Relaxed structures from a DFT study of the gas-phase reaction Hf(CH3O)3Cp + SiH3NHSiH3 → Hf(N(SiH3)2)(CH3O)2Cp + CH3OH; second reactant: a molecular model of an imide bridge, surface modeled: silicon nitride

They can include metastable forms and fragments. Learned potentials proposed many of the starting structures.

A free molecule (7 C, 17 H, 1 Hf, 1 N, 2 O and 2 Si atoms, singlet), relaxed in ωB97X-D3(BJ):
30
pbc="F F F"
Hf 0.356 0.054 0.139
C 1.552 -2.751 1.324
H 1.111 -2.729 2.338
H 1.158 -3.638 0.797
H 2.646 -2.866 1.424
O 1.244 -1.589 0.617
C 2.285 2.551 -0.648
H 1.973 2.999 -1.609
H 1.992 3.244 0.163
H 3.387 2.471 -0.649
O 1.702 1.297 -0.478
C -1.507 -0.201 1.8
H -1.986 -1.178 1.874
C -1.894 0.854 0.932
H -2.723 0.827 0.225
C -0.997 1.934 1.127
H -1.014 2.885 0.594
C -0.062 1.553 2.126
H 0.768 2.159 2.49
C -0.38 0.237 2.544
H 0.163 -0.348 3.286
Si -1.232 0.588 -2.64
H -0.694 0.472 -4.024
H -2.721 0.569 -2.734
H -0.842 1.927 -2.105
N -0.624 -0.599 -1.577
Si -0.85 -2.282 -1.786
H -1.343 -2.913 -0.527
H 0.4 -2.992 -2.172
H -1.869 -2.536 -2.847

The reactants' complex (8 C, 21 H, 1 Hf, 1 N, 3 O and 2 Si atoms, singlet), relaxed in ωB97X-D3(BJ):
36
pbc="F F F"
Hf -0.355 -0.05 -0.027
C -1.669 -0.712 2.864
H -1.146 -1.042 3.78
H -2.533 -1.386 2.713
H -2.062 0.305 3.056
O -0.805 -0.738 1.772
C 1.255 2.773 -0.008
H 2.125 3.044 0.619
H 1.484 3.08 -1.045
H 0.393 3.37 0.344
O 1.012 1.403 0.07
C -0.211 -2.138 -2.517
H 0.147 -3.184 -2.523
H 0.281 -1.611 -3.357
H -1.298 -2.155 -2.717
O 0.087 -1.531 -1.299
C -2.828 0.517 0.101
H -3.388 0.158 0.963
C -2.127 1.745 0.017
H -2.065 2.504 0.797
C -1.538 1.819 -1.274
H -0.932 2.638 -1.656
C -1.844 0.629 -1.966
H -1.517 0.373 -2.973
C -2.638 -0.185 -1.11
H -3.029 -1.175 -1.344
Si 2.615 -1.579 -0.654
H 4.05 -1.591 -0.231
H 2.29 -2.968 -1.045
H 2.525 -0.604 -1.761
N 1.693 -1.057 0.759
H 1.314 -1.849 1.271
Si 2.477 0.094 1.842
H 3.269 -0.717 2.815
H 3.441 0.922 1.086
H 1.525 0.897 2.638
